Relaxed point defects in V2O5 (Pnma)

Each is one defect in a periodic cell, named by the atoms that it adds and removes. Nearby atoms may have rearranged, and its site needn't be the most stable one. Unless it was free, the lattice is the bulk crystal's, which may come from another functional.

One interstitial Cl atom (ClO60V24, charge +1), loosely relaxed in HSE06:
85
Lattice="0 0 9.8471 9.8957 0 0 0 10.6649 0" pbc="T T T"
V 3.715 4.433 0.117
V 3.714 7.987 0.128
O 4.257 2.639 0.293
O 4.255 6.205 0.336
O 4.265 9.776 0.267
O 0.603 2.664 0.41
O 0.618 6.224 0.415
O 0.532 9.768 0.473
V 0.673 0.885 1.004
V 0.697 4.454 1.008
V 0.687 7.991 1.045
O 2.411 0.808 1.134
O 7.029 2.633 1.127
O 7.034 9.794 1.123
O 7.046 6.201 1.173
O 2.424 4.428 1.352
O 2.414 8.013 1.358
O 9.848 4.465 2.391
O 0.087 0.956 2.468
O 4.953 4.383 2.486
O 4.924 8.025 2.465
O 9.879 7.962 2.455
O 4.939 0.899 2.614
O 7.455 0.873 3.441
Cl 2.973 2.206 3.365
O 7.411 4.463 3.47
O 7.394 8.003 3.494
O 2.056 9.807 3.717
O 1.976 6.108 3.806
V 5.671 7.984 3.849
O 1.731 3.071 3.893
V 5.703 4.436 3.867
V 5.786 0.858 3.95
O 5.58 6.21 4.433
O 5.645 9.746 4.507
O 5.744 2.66 4.557
O 9.183 6.233 4.607
O 9.246 9.804 4.556
O 9.075 2.704 4.734
V 8.674 8.024 4.732
V 8.662 0.894 4.762
V 8.565 4.489 4.823
V 1.269 9.804 5.07
V 1.209 6.251 5.165
O 0.7 0.959 5.315
O 4.363 4.413 5.325
O 0.75 8.024 5.277
O 4.333 7.98 5.309
O 4.554 0.873 5.506
V 1.062 2.754 5.507
O 0.558 4.472 5.551
V 4.275 6.205 5.923
O 7.712 0.797 6.015
V 4.411 2.661 5.952
O 7.825 8.048 6.05
V 4.328 9.73 5.973
O 7.601 4.556 6.062
O 2.595 2.632 6.226
O 2.564 6.187 6.323
O 2.594 9.822 6.26
O 5.033 6.214 7.299
O 0.144 2.625 7.385
O 5.062 2.771 7.376
O 0.048 6.3 7.402
O 5.022 9.617 7.379
O 0.083 9.785 7.441
O 2.985 0.901 8.428
O 7.543 2.678 8.413
O 7.488 6.205 8.448
O 7.488 9.762 8.401
O 2.882 4.437 8.634
O 2.882 7.969 8.646
V 9.227 2.666 8.779
V 9.201 6.24 8.792
V 9.186 9.766 8.804
O 5.682 0.885 9.393
O 9.244 0.901 9.407
O 9.309 4.435 9.352
O 9.251 7.994 9.42
O 5.666 4.43 9.483
O 5.671 7.975 9.497
V 6.196 2.658 9.648
V 6.196 9.755 9.644
V 6.204 6.208 9.697
V 3.74 0.875 9.8

One interstitial Cl atom (ClO60V24, atomic moments summing to 1 μB), loosely relaxed in HSE06:
85
Lattice="0 0 9.8471 9.8957 0 0 0 10.6649 0" pbc="T T T"
V 3.716 4.434 0.142
V 3.713 7.987 0.137
O 4.245 2.637 0.306
O 4.258 9.773 0.264
O 0.626 2.662 0.386
O 0.628 6.227 0.397
O 4.253 6.208 0.352
O 0.529 9.764 0.474
V 0.673 0.886 0.993
V 0.701 4.453 0.987
V 0.684 7.988 1.043
O 2.409 0.792 1.135
O 7.015 2.626 1.084
O 7.043 9.792 1.101
O 7.065 6.207 1.164
O 2.421 4.437 1.371
O 2.41 8.014 1.363
O 9.818 4.46 2.348
O 0.075 0.968 2.449
O 9.876 7.946 2.449
O 4.93 8.034 2.448
O 4.962 4.39 2.479
O 4.937 0.891 2.609
Cl 2.988 2.212 3.355
O 7.448 0.849 3.485
O 7.404 4.489 3.524
O 7.403 8.003 3.494
O 2.072 9.8 3.693
O 1.985 6.085 3.794
V 5.674 7.986 3.84
O 1.705 3.044 3.853
V 5.682 4.43 3.882
V 5.763 0.863 3.965
O 5.603 6.228 4.428
O 5.756 2.659 4.546
O 5.671 9.731 4.509
O 9.251 9.798 4.539
O 9.181 6.233 4.602
O 9.058 2.703 4.728
V 8.681 8.024 4.734
V 8.671 0.897 4.784
V 8.573 4.485 4.862
V 1.277 9.793 5.044
V 1.213 6.233 5.153
O 0.705 0.935 5.311
O 4.345 4.469 5.302
O 0.743 8.018 5.25
O 4.327 7.983 5.276
O 4.534 0.822 5.484
V 1.092 2.741 5.493
O 0.561 4.488 5.555
V 4.273 6.204 5.905
V 4.483 2.674 6.036
V 4.327 9.737 5.961
O 7.77 0.789 6.071
O 7.647 4.555 6.129
O 7.844 8.052 6.062
O 2.556 2.661 6.225
O 2.576 9.79 6.246
O 2.548 6.228 6.318
O 5.024 6.219 7.291
O 0.127 2.61 7.37
O 0.035 6.34 7.407
O 5.009 9.614 7.38
O 5.128 2.766 7.488
O 0.081 9.763 7.461
O 2.974 0.908 8.434
O 7.555 2.677 8.402
O 7.477 6.208 8.444
O 7.477 9.757 8.388
O 2.877 4.445 8.662
O 2.878 7.961 8.657
V 9.232 2.664 8.768
V 9.191 6.247 8.792
V 9.171 9.762 8.813
O 9.319 4.438 9.33
O 5.672 0.875 9.397
O 9.239 0.897 9.406
O 9.224 7.993 9.443
O 5.662 4.441 9.507
O 5.666 7.974 9.499
V 6.177 2.659 9.603
V 6.188 9.754 9.63
V 6.202 6.208 9.7
V 3.736 0.876 9.802

One interstitial Cl atom (ClO60V24, charge -1), loosely relaxed in HSE06:
85
Lattice="0 0 9.8471 9.8957 0 0 0 10.6649 0" pbc="T T T"
V 3.68 8.057 0.129
O 0.867 2.74 0.31
O 4.207 6.29 0.289
O 4.222 9.815 0.295
O 0.65 6.251 0.466
O 0.549 9.778 0.496
V 0.779 4.427 1.01
O 6.891 6.141 1.149
V 0.689 7.997 1.084
V 0.621 0.855 1.165
O 2.436 0.997 1.206
O 6.395 2.946 1.168
O 6.917 9.855 1.207
O 2.514 4.537 1.344
O 2.418 8.068 1.398
Cl 8.562 1.928 1.519
O 0.093 4.373 2.435
O 4.967 0.894 2.49
O 4.94 7.978 2.469
O 9.874 7.977 2.495
O 4.875 4.524 2.569
O 0.46 0.475 2.691
O 7.396 4.404 3.519
O 7.388 8.005 3.534
O 7.377 0.798 3.727
O 2.113 6.176 3.743
O 2.109 2.575 3.834
V 5.634 0.878 3.911
V 5.673 4.458 3.914
V 5.662 7.995 3.867
O 2.182 9.706 3.919
O 5.562 2.659 4.481
O 5.625 6.231 4.516
O 5.538 9.755 4.47
O 9.229 2.596 4.617
O 9.213 6.169 4.561
O 9.212 9.729 4.695
V 8.68 4.388 4.754
V 8.671 7.947 4.78
V 8.692 0.836 4.928
V 1.26 6.168 5.061
V 1.26 2.614 5.156
V 1.266 9.709 5.199
O 0.732 4.402 5.268
O 0.718 7.931 5.283
O 4.287 7.989 5.287
O 0.749 0.842 5.432
O 4.292 0.875 5.352
O 4.368 4.452 5.394
V 4.259 6.247 5.943
V 4.239 9.754 5.942
V 4.273 2.665 5.952
O 7.821 4.407 6.069
O 7.805 7.905 6.089
O 7.891 0.883 6.274
O 2.546 6.211 6.3
O 2.579 2.687 6.379
O 2.555 9.68 6.429
O 5.094 2.638 7.3
O 4.995 6.354 7.329
O 5.061 9.73 7.283
O 0.016 2.852 7.406
O 0.052 9.547 7.366
O 0.054 6.226 7.467
O 2.788 0.759 8.471
O 7.49 6.257 8.467
O 7.516 9.813 8.512
O 7.536 2.702 8.621
O 2.63 4.675 8.573
O 2.809 8.047 8.668
V 9.254 9.774 8.772
V 9.294 2.678 8.854
V 9.208 6.229 8.86
O 9.566 0.859 9.099
O 5.497 4.553 9.209
O 5.578 0.933 9.401
V 5.997 2.772 9.512
O 9.275 4.481 9.488
O 9.259 8 9.482
O 5.645 8.053 9.481
V 6.132 6.268 9.624
V 6.158 9.849 9.682
V 3.611 0.913 9.8
O 4.04 2.748 9.83
V 3.604 4.538 9.801
